Relaxed point defects in Zr32N43 (P-1)

Each is one defect in a periodic cell, named by the atoms that it adds and removes. Nearby atoms may have rearranged, and its site needn't be the most stable one. Unless it was free, the lattice is the bulk crystal's, which may come from another functional.

One interstitial H atom (HN43Zr32), relaxed in r2SCAN with the lattice free:
76
Lattice="6.8796 0.0168 0.0322 1.8325 6.9916 -0.0093 -13.4002 -10.6406 21.3335" pbc="T T T"
Zr 6.942 4.759 0.546
N 6.859 2.624 0.587
N 4.78 0.044 0.859
Zr 4.734 2.294 1
N 4.682 4.536 1.143
Zr 2.525 -0.18 1.448
N 2.6 1.958 1.398
N 0.731 0.157 2.55
Zr 0.814 2.297 2.509
N 0.491 4.578 2.82
Zr -1.4 -0.162 2.958
N 5.438 2.096 3.121
N 3.352 -0.488 3.391
Zr 5.11 4.37 3.439
Zr 1.557 -0.158 4.493
N 3.327 4.706 4.561
N 1.245 2.155 4.765
Zr 1.181 4.398 4.932
N -0.685 -0.366 5.093
Zr -1.014 1.903 5.394
N -0.921 4.068 5.353
N 4.077 2.278 6.445
Zr 2.359 -2.571 6.503
N 1.986 -0.308 6.782
Zr 1.96 1.931 6.872
N 0.071 -2.785 7.17
N -0.191 1.595 7.32
Zr -0.235 -0.527 7.434
Zr -2.024 1.921 8.405
N -2.064 -0.236 8.451
N -4.191 -2.864 8.772
Zr -4.168 -0.401 8.898
N 2.673 1.796 8.888
Zr 0.54 -3.043 9.302
N 0.607 -0.806 9.469
H -0.23 1.778 10.372
N -1.217 -2.778 10.474
Zr -1.333 -0.619 10.463
N -1.237 1.693 10.594
Zr -3.372 -3.004 10.871
N -3.458 -0.836 10.872
N -5.293 -2.816 11.854
Zr -5.221 -0.563 12.047
Zr -0.524 -3.21 12.443
N -7.36 -5.414 12.456
N -0.498 -0.76 12.574
Zr -2.676 -5.547 12.938
N -2.635 -3.39 12.886
Zr -4.453 -3.095 13.903
N -4.501 -5.217 14.016
N -4.761 -0.834 14.166
Zr -6.657 -5.541 14.469
N -6.677 -3.309 14.558
Zr -7.049 -1.049 14.835
N -8.773 -5.893 14.885
Zr -3.68 -5.522 15.948
N -3.768 -7.685 15.985
N -4.004 -3.252 16.242
Zr -5.869 -8.016 16.407
N -5.933 -5.773 16.573
N -8.015 -8.322 16.778
Zr -6.244 -3.457 16.849
Zr -9.799 -7.987 17.901
N -8.04 -3.129 17.948
N -10.126 -5.713 18.215
Zr -3.287 -3.456 18.382
N -5.18 -8.196 18.517
Zr -5.504 -5.915 18.831
N -5.419 -3.774 18.789
N -7.289 -5.575 19.94
Zr -7.213 -3.437 19.892
N -9.37 -8.153 20.194
Zr -9.422 -5.912 20.34
N -9.469 -3.661 20.477
Zr -11.631 -8.376 20.794
N -11.548 -6.241 20.75
